Relaxed structures from a DFT study of C on Ga's site at the Ga core of the 30° Shockley partial in GaAs (F-43m)

They can include metastable forms and reference structures, such as a clean host or a free molecule. Learned potentials proposed many of the starting structures, and made any amorphous part.

The defect in the perfect supercell (As288CGa287, net moment 1 μB), relaxed in r2SCAN:
576
Lattice="20.8284 -19.6372 0 20.8284 19.6372 0 0 0 16.0337" pbc="T T T"
As 20.829 -17.183 -0.001
Ga 23.144 -16.362 -0.001
As 16.201 -13.916 -0.001
As 23.149 -13.906 -0.001
Ga 18.515 -13.094 -0.001
As 11.572 -10.641 0
As 18.517 -10.638 -0.001
Ga 13.887 -9.821 0
Ga 20.832 -9.818 -0.001
As 13.887 -7.365 0
As 20.836 -7.362 -0.001
Ga 9.256 -6.548 0
Ga 16.202 -6.545 0
As 9.256 -4.093 0
As 16.201 -4.09 0
As 23.145 -4.09 -0.001
As 37.027 -4.093 0.001
Ga 4.627 -3.273 0
Ga 11.571 -3.273 0
Ga 18.514 -3.27 0
As 4.628 -0.818 0
As 11.571 -0.818 0
As 18.513 -0.814 0
As 25.458 -0.818 -0.001
As 39.339 -0.821 0
Ga 6.942 0.002 -0.001
Ga 13.885 0.002 0
Ga 20.828 0.003 0
As 6.944 2.457 -0.001
As 13.885 2.457 0
As 20.827 2.457 0
As 27.773 2.452 -0.001
Ga 9.257 3.277 -0.002
Ga 16.197 3.28 0.001
Ga 23.142 3.274 0
Ga 30.09 3.262 -0.002
As 9.259 5.733 0
As 16.197 5.736 0
As 23.142 5.728 0.001
As 30.088 5.719 -0.001
Ga 11.572 6.548 -0.001
Ga 25.457 6.545 0
Ga 32.401 6.541 -0.001
Ga 18.512 6.55 -0.001
As 11.573 9.004 0.001
As 18.509 9.004 0.001
As 25.455 8.999 0
Ga 20.824 9.819 -0.001
Ga 27.771 9.815 0
As 20.82 12.274 0
As 27.769 12.271 0
Ga 23.136 13.091 0.001
As 23.141 15.546 0
Ga 18.514 16.364 -0.001
Ga 33.55 -6.54 1.93
Ga 19.673 -16.364 2.003
As 19.675 -13.909 2.003
As 26.615 -13.909 2.003
Ga 15.044 -13.095 2.003
Ga 21.99 -13.089 2.003
As 15.045 -10.64 2.003
As 21.993 -10.634 2.002
As 28.93 -10.636 2.003
Ga 10.415 -9.822 2.004
Ga 17.36 -9.819 2.003
Ga 24.309 -9.815 2
As 10.413 -7.366 2.005
As 17.361 -7.364 2.004
As 24.326 -7.361 1.995
As 31.247 -7.365 2.005
Ga 12.729 -6.547 2.005
Ga 19.677 -6.544 2.003
Ga 26.651 -6.546 1.985
As 5.784 -4.093 2.004
As 12.729 -4.091 2.004
As 19.672 -4.088 2.004
As 26.619 -4.092 2.001
As 33.56 -4.094 2.005
Ga 8.099 -3.274 2.004
Ga 15.043 -3.272 2.004
Ga 21.987 -3.271 2.003
Ga 28.93 -3.274 2.006
Ga 35.872 -3.273 2.005
As 1.154 -0.82 2.003
As 8.099 -0.818 2.004
As 15.042 -0.816 2.004
As 21.986 -0.816 2.005
As 28.932 -0.822 2.001
As 35.872 -0.82 2.003
Ga 3.469 -0.001 2.003
Ga 10.413 0.002 2.003
Ga 17.356 0.006 2.005
Ga 24.301 0.001 2.004
Ga 31.257 -0.035 1.985
Ga 38.185 -0.001 2.005
As 31.25 2.429 1.995
As 3.471 2.454 2.003
As 10.414 2.458 2.003
As 17.354 2.461 2.005
As 24.3 2.455 2.005
As 38.187 2.453 2.003
Ga 5.785 3.274 2.004
Ga 12.728 3.278 2.003
Ga 19.67 3.277 2.005
Ga 26.615 3.271 2.004
Ga 33.559 3.263 2
As 12.727 5.734 2.003
As 19.668 5.732 2.005
As 26.614 5.726 2.005
As 33.559 5.72 2.002
Ga 8.101 6.548 2.005
Ga 21.983 6.547 2.005
Ga 28.93 6.54 2.003
Ga 15.03 6.581 1.989
As 15.018 9.049 1.972
As 21.981 9.002 2.005
As 28.928 8.996 2.005
Ga 10.415 9.819 2.005
Ga 17.342 9.83 1.998
Ga 24.296 9.818 2.005
As 17.304 12.28 1.972
As 24.293 12.273 2.005
Ga 19.634 13.091 1.989
Ga 26.61 13.089 2.005
As 19.665 15.545 2.003
Ga 21.981 16.362 2.003
As 20.829 -17.182 4.008
Ga 23.143 -16.364 4.008
As 16.203 -13.91 4.008
As 23.144 -13.909 4.008
Ga 18.517 -13.09 4.007
Ga 25.458 -13.091 4.008
As 11.573 -10.641 4.008
As 18.519 -10.635 4.007
As 25.46 -10.636 4.007
Ga 13.888 -9.82 4.008
Ga 20.834 -9.817 4.006
Ga 27.775 -9.819 4.008
As 13.889 -7.365 4.008
As 20.841 -7.362 4.005
As 27.779 -7.365 4.007
Ga 9.254 -6.548 4.009
Ga 16.204 -6.545 4.009
Ga 23.159 -6.545 4.001
Ga 30.09 -6.545 4.01
As 9.256 -4.093 4.008
As 16.201 -4.09 4.008
As 23.147 -4.09 4.006
As 30.088 -4.092 4.008
As 37.027 -4.092 4.008
Ga 4.625 -3.275 4.008
Ga 11.57 -3.273 4.008
Ga 18.515 -3.269 4.009
Ga 25.461 -3.275 4.006
Ga 32.401 -3.277 4.01
As 4.626 -0.82 4.008
As 11.571 -0.817 4.008
As 18.513 -0.812 4.01
As 25.461 -0.82 4.006
As 32.404 -0.824 4.007
As 39.342 -0.818 4.008
Ga 0 0 4.008
Ga 6.941 -0.001 4.008
Ga 13.885 0.004 4.008
Ga 20.828 0.004 4.009
Ga 27.776 -0.002 4.006
Ga 34.717 -0.002 4.008
As 6.942 2.454 4.008
As 13.884 2.46 4.008
As 20.826 2.459 4.01
As 27.774 2.452 4.007
As 34.716 2.452 4.007
Ga 9.256 3.273 4.008
Ga 16.194 3.291 4.004
Ga 23.142 3.274 4.009
Ga 30.093 3.258 4.001
Ga 37.03 3.272 4.008
As 9.256 5.728 4.008
As 23.14 5.729 4.01
As 30.09 5.716 4.005
As 16.188 5.751 3.999
Ga 11.569 6.549 4.008
Ga 25.456 6.545 4.009
Ga 32.402 6.54 4.007
Ga 18.506 6.555 4.006
As 11.572 9.003 4.008
As 18.501 9.009 4.004
As 25.453 9 4.01
Ga 13.883 9.832 4.001
Ga 20.818 9.823 4.006
Ga 27.77 9.814 4.009
As 13.874 12.282 3.971
As 20.803 12.277 3.999
As 27.766 12.27 4.01
Ga 16.187 13.09 4.001
Ga 23.125 13.09 4.005
As 23.138 15.545 4.008
Ga 18.511 16.365 4.008
Ga 19.673 -16.363 6.012
As 19.673 -13.909 6.012
As 26.614 -13.91 6.012
Ga 15.046 -13.092 6.012
Ga 21.988 -13.09 6.012
As 15.047 -10.637 6.012
As 21.989 -10.635 6.012
As 28.929 -10.638 6.012
Ga 10.415 -9.823 6.012
Ga 17.362 -9.818 6.012
Ga 24.304 -9.818 6.012
As 10.414 -7.367 6.012
As 17.366 -7.363 6.012
As 24.306 -7.364 6.012
As 31.246 -7.365 6.012
Ga 12.729 -6.547 6.012
Ga 19.683 -6.544 6.012
Ga 26.619 -6.546 6.012
Ga 33.559 -6.547 6.012
As 5.782 -4.094 6.012
As 12.729 -4.091 6.012
As 19.674 -4.089 6.012
As 26.617 -4.092 6.012
As 33.56 -4.093 6.012
Ga 8.097 -3.275 6.012
Ga 15.043 -3.271 6.012
Ga 21.989 -3.272 6.012
Ga 28.93 -3.273 6.012
Ga 35.873 -3.272 6.012
As 1.156 -0.819 6.013
As 8.098 -0.82 6.012
As 15.042 -0.814 6.012
As 21.988 -0.817 6.012
As 28.931 -0.82 6.012
As 35.873 -0.818 6.012
Ga 3.47 -0.001 6.012
Ga 10.412 0 6.012
Ga 17.354 0.012 6.013
Ga 24.303 -0.001 6.012
Ga 31.246 -0.004 6.012
Ga 38.187 0.001 6.012
As 31.247 2.449 6.012
As 3.471 2.454 6.012
As 10.413 2.455 6.012
As 17.349 2.472 6.013
As 24.302 2.454 6.012
As 38.187 2.455 6.012
Ga 5.785 3.272 6.012
Ga 12.726 3.276 6.012
Ga 19.667 3.281 6.013
Ga 26.617 3.27 6.012
Ga 33.56 3.27 6.012
As 12.726 5.731 6.012
As 19.663 5.737 6.013
As 26.615 5.725 6.012
As 33.56 5.725 6.012
Ga 8.099 6.545 6.012
Ga 28.933 6.535 6.012
Ga 15.038 6.559 6.013
Ga 21.979 6.55 6.013
As 15.033 9.014 6.013
As 21.975 9.005 6.013
As 28.93 8.992 6.012
Ga 10.414 9.818 6.012
Ga 17.349 9.824 6.013
Ga 24.292 9.819 6.013
As 17.341 12.278 6.013
As 24.282 12.273 6.013
Ga 19.658 13.091 6.013
Ga 26.602 13.088 6.013
As 19.667 15.546 6.012
Ga 21.982 16.364 6.012
As 20.829 -17.182 8.017
Ga 23.143 -16.364 8.017
As 16.203 -13.91 8.017
As 23.144 -13.909 8.017
Ga 18.517 -13.09 8.017
Ga 25.458 -13.091 8.017
As 11.573 -10.641 8.017
As 18.519 -10.635 8.017
As 25.46 -10.636 8.017
Ga 13.888 -9.82 8.017
Ga 20.834 -9.817 8.018
Ga 27.774 -9.819 8.017
As 13.889 -7.365 8.016
As 20.84 -7.362 8.02
As 27.778 -7.364 8.017
Ga 9.254 -6.548 8.016
Ga 16.204 -6.545 8.016
Ga 23.158 -6.545 8.023
Ga 30.09 -6.545 8.013
As 9.256 -4.093 8.016
As 16.201 -4.09 8.016
As 23.147 -4.091 8.018
As 30.088 -4.092 8.015
As 37.027 -4.092 8.016
Ga 4.625 -3.275 8.017
Ga 11.571 -3.273 8.016
Ga 18.515 -3.269 8.016
Ga 25.461 -3.275 8.018
Ga 32.401 -3.276 8.013
As 4.626 -0.82 8.017
As 11.571 -0.817 8.017
As 18.513 -0.812 8.015
As 25.46 -0.82 8.018
As 32.404 -0.824 8.017
As 39.342 -0.818 8.017
Ga 0 0 8.017
Ga 6.941 -0.001 8.017
Ga 13.885 0.004 8.017
Ga 20.829 0.003 8.015
Ga 27.775 -0.002 8.018
Ga 34.717 -0.002 8.017
As 6.942 2.454 8.017
As 13.884 2.46 8.017
As 20.827 2.458 8.015
As 27.774 2.452 8.018
As 34.716 2.452 8.017
Ga 9.256 3.273 8.017
Ga 16.194 3.292 8.021
Ga 23.142 3.274 8.015
Ga 30.092 3.259 8.023
Ga 37.03 3.272 8.017
As 9.256 5.728 8.017
As 23.14 5.729 8.015
As 30.09 5.716 8.02
As 16.187 5.752 8.028
Ga 11.569 6.548 8.016
Ga 25.456 6.545 8.016
Ga 32.402 6.54 8.018
Ga 18.506 6.555 8.02
As 11.572 9.002 8.016
As 18.501 9.01 8.023
As 25.454 9 8.015
Ga 13.882 9.832 8.025
Ga 20.817 9.823 8.02
Ga 27.77 9.814 8.015
As 20.802 12.277 8.028
As 27.767 12.269 8.015
Ga 16.187 13.09 8.025
Ga 23.124 13.09 8.022
As 23.138 15.545 8.017
Ga 18.511 16.365 8.016
As 13.874 12.282 8.055
Ga 19.672 -16.364 10.021
As 19.675 -13.909 10.022
As 26.615 -13.908 10.021
Ga 15.044 -13.095 10.022
Ga 21.99 -13.089 10.022
As 15.045 -10.64 10.021
As 21.993 -10.634 10.023
As 28.93 -10.635 10.022
Ga 10.415 -9.822 10.021
Ga 17.36 -9.819 10.021
Ga 24.309 -9.815 10.024
As 10.414 -7.366 10.02
As 17.361 -7.364 10.021
As 24.325 -7.361 10.029
As 31.245 -7.365 10.019
Ga 12.729 -6.547 10.02
Ga 19.677 -6.544 10.021
Ga 26.65 -6.546 10.038
As 5.784 -4.093 10.021
As 12.729 -4.091 10.02
As 19.673 -4.088 10.021
As 26.619 -4.092 10.023
As 33.559 -4.092 10.018
Ga 8.099 -3.274 10.021
Ga 15.043 -3.272 10.02
Ga 21.987 -3.271 10.021
Ga 28.93 -3.274 10.019
Ga 35.872 -3.273 10.019
As 1.154 -0.82 10.022
As 8.099 -0.818 10.021
As 15.042 -0.816 10.02
As 21.986 -0.816 10.02
As 28.932 -0.822 10.023
As 35.872 -0.82 10.022
Ga 3.469 -0.001 10.021
Ga 10.414 0.002 10.021
Ga 17.356 0.005 10.02
Ga 24.301 0 10.02
Ga 31.256 -0.033 10.038
Ga 38.185 -0.001 10.02
As 31.25 2.43 10.029
As 3.471 2.455 10.022
As 10.414 2.458 10.022
As 17.355 2.461 10.02
As 24.3 2.455 10.02
As 38.187 2.453 10.021
Ga 5.785 3.274 10.021
Ga 12.728 3.278 10.021
Ga 19.67 3.277 10.02
Ga 26.615 3.271 10.021
Ga 33.559 3.263 10.024
As 12.727 5.734 10.022
As 19.668 5.732 10.02
As 26.614 5.726 10.02
As 33.559 5.72 10.023
Ga 8.101 6.548 10.02
Ga 21.983 6.547 10.02
Ga 28.93 6.54 10.021
Ga 15.03 6.582 10.038
As 21.981 9.002 10.02
As 28.929 8.996 10.02
Ga 10.415 9.819 10.019
Ga 17.341 9.83 10.028
Ga 24.297 9.818 10.02
As 24.294 12.272 10.02
Ga 19.633 13.092 10.038
Ga 26.61 13.089 10.02
As 19.665 15.546 10.022
Ga 21.982 16.363 10.021
Ga 33.547 -6.538 10.093
As 15.017 9.052 10.057
As 17.3 12.281 10.057
As 20.829 -17.183 12.026
Ga 23.144 -16.362 12.026
As 16.201 -13.916 12.026
As 23.148 -13.906 12.026
Ga 18.515 -13.094 12.026
Ga 25.464 -13.085 12.027
As 11.572 -10.641 12.025
As 18.518 -10.638 12.026
As 25.471 -10.63 12.028
Ga 13.887 -9.821 12.025
Ga 20.832 -9.818 12.026
Ga 27.787 -9.809 12.031
As 13.887 -7.365 12.025
As 20.837 -7.362 12.025
As 27.832 -7.358 12.048
Ga 9.256 -6.548 12.025
Ga 16.202 -6.546 12.025
Ga 23.154 -6.545 12.026
As 9.256 -4.093 12.025
As 16.201 -4.09 12.025
As 23.145 -4.09 12.025
As 30.086 -4.091 12.025
As 37.027 -4.091 12.023
Ga 4.627 -3.273 12.025
Ga 11.571 -3.273 12.025
Ga 18.514 -3.27 12.025
Ga 25.459 -3.272 12.026
As 32.415 -0.878 12.048
As 4.628 -0.818 12.025
As 11.571 -0.818 12.025
As 18.513 -0.814 12.024
As 25.458 -0.818 12.025
As 39.339 -0.821 12.025
Ga -0.002 0 12.027
Ga 6.942 0.002 12.025
Ga 13.885 0.002 12.025
Ga 20.828 0.002 12.024
Ga 27.772 -0.002 12.026
Ga 34.711 -0.018 12.031
As 34.714 2.439 12.028
As 6.944 2.457 12.025
As 13.885 2.457 12.025
As 20.827 2.457 12.024
As 27.773 2.452 12.025
Ga 9.257 3.277 12.026
Ga 16.197 3.28 12.024
Ga 23.142 3.274 12.025
Ga 30.09 3.262 12.026
Ga 37.027 3.264 12.027
As 9.259 5.733 12.025
As 16.197 5.736 12.025
As 23.142 5.728 12.024
As 30.088 5.719 12.025
Ga 11.572 6.546 12.026
Ga 18.513 6.55 12.025
Ga 25.457 6.545 12.025
Ga 32.401 6.541 12.025
As 11.571 9.002 12.023
As 18.51 9.004 12.024
As 25.455 8.999 12.025
Ga 20.825 9.819 12.026
Ga 27.771 9.815 12.025
As 20.82 12.273 12.025
As 27.769 12.271 12.025
Ga 23.136 13.091 12.024
As 23.141 15.546 12.025
Ga 18.515 16.364 12.026
Ga 30.169 -6.536 12.055
Ga 32.419 -3.355 12.055
Ga 13.852 9.885 12.08
Ga 16.126 13.101 12.08
As 13.743 12.374 12.255
Ga 19.663 -16.375 14.029
As 19.67 -13.917 14.029
As 26.633 -13.891 14.029
Ga 15.044 -13.095 14.029
Ga 21.986 -13.093 14.029
As 15.045 -10.64 14.029
As 21.991 -10.637 14.029
As 28.976 -10.589 14.029
Ga 10.415 -9.822 14.029
Ga 17.359 -9.819 14.029
Ga 24.307 -9.817 14.029
As 10.414 -7.366 14.029
As 17.361 -7.364 14.029
As 24.316 -7.362 14.029
As 31.52 -7.264 14.026
Ga 12.729 -6.547 14.029
Ga 19.676 -6.544 14.029
Ga 26.635 -6.547 14.029
C 33.553 -6.542 14.025
As 33.556 -4.386 14.026
As 5.784 -4.093 14.029
As 12.728 -4.091 14.029
As 19.672 -4.089 14.029
As 26.617 -4.092 14.029
Ga 35.834 -3.357 14.029
Ga 8.099 -3.274 14.029
Ga 15.043 -3.272 14.029
Ga 21.987 -3.271 14.029
Ga 28.929 -3.273 14.028
As 35.843 -0.879 14.029
As 1.159 -0.816 14.029
As 8.099 -0.819 14.029
As 15.042 -0.817 14.029
As 21.985 -0.816 14.029
As 28.931 -0.821 14.029
Ga 3.474 0.005 14.029
Ga 10.414 0.001 14.029
Ga 17.356 0.005 14.029
Ga 24.3 0.001 14.029
Ga 31.252 -0.019 14.029
Ga 38.163 -0.032 14.03
As 31.247 2.438 14.029
As 38.176 2.431 14.029
As 3.478 2.462 14.029
As 10.414 2.456 14.029
As 17.354 2.461 14.029
As 24.299 2.455 14.029
Ga 5.794 3.287 14.029
Ga 12.728 3.274 14.029
Ga 19.67 3.276 14.029
Ga 26.615 3.271 14.029
Ga 33.558 3.264 14.029
As 12.728 5.729 14.029
As 19.67 5.731 14.029
As 26.614 5.726 14.029
As 33.558 5.72 14.029
Ga 15.04 6.549 14.03
Ga 21.985 6.546 14.029
Ga 28.93 6.54 14.029
Ga 8.123 6.579 14.029
As 15.042 9.006 14.031
As 21.983 9.001 14.029
As 28.929 8.996 14.029
Ga 17.355 9.821 14.029
Ga 24.298 9.818 14.029
Ga 10.481 9.883 14.029
As 17.352 12.274 14.031
As 24.294 12.273 14.03
Ga 19.668 13.094 14.03
Ga 26.61 13.089 14.029
As 19.671 15.547 14.029
Ga 21.986 16.366 14.029
As 13.747 12.372 15.803
Ga 25.464 -13.085 16.031
As 25.471 -10.63 16.031
Ga 27.788 -9.809 16.027
As 27.835 -7.358 16.009
Ga 23.154 -6.545 16.032
Ga 30.173 -6.536 16.001
As 30.086 -4.091 16.032
Ga 32.42 -3.358 16.001
Ga 25.459 -3.272 16.032
As 32.416 -0.88 16.009
Ga -0.002 0 16.032
Ga 27.772 -0.002 16.032
Ga 34.712 -0.019 16.027
As 34.714 2.439 16.031
Ga 37.027 3.264 16.031
Ga 13.856 9.885 15.984
Ga 16.127 13.098 15.984
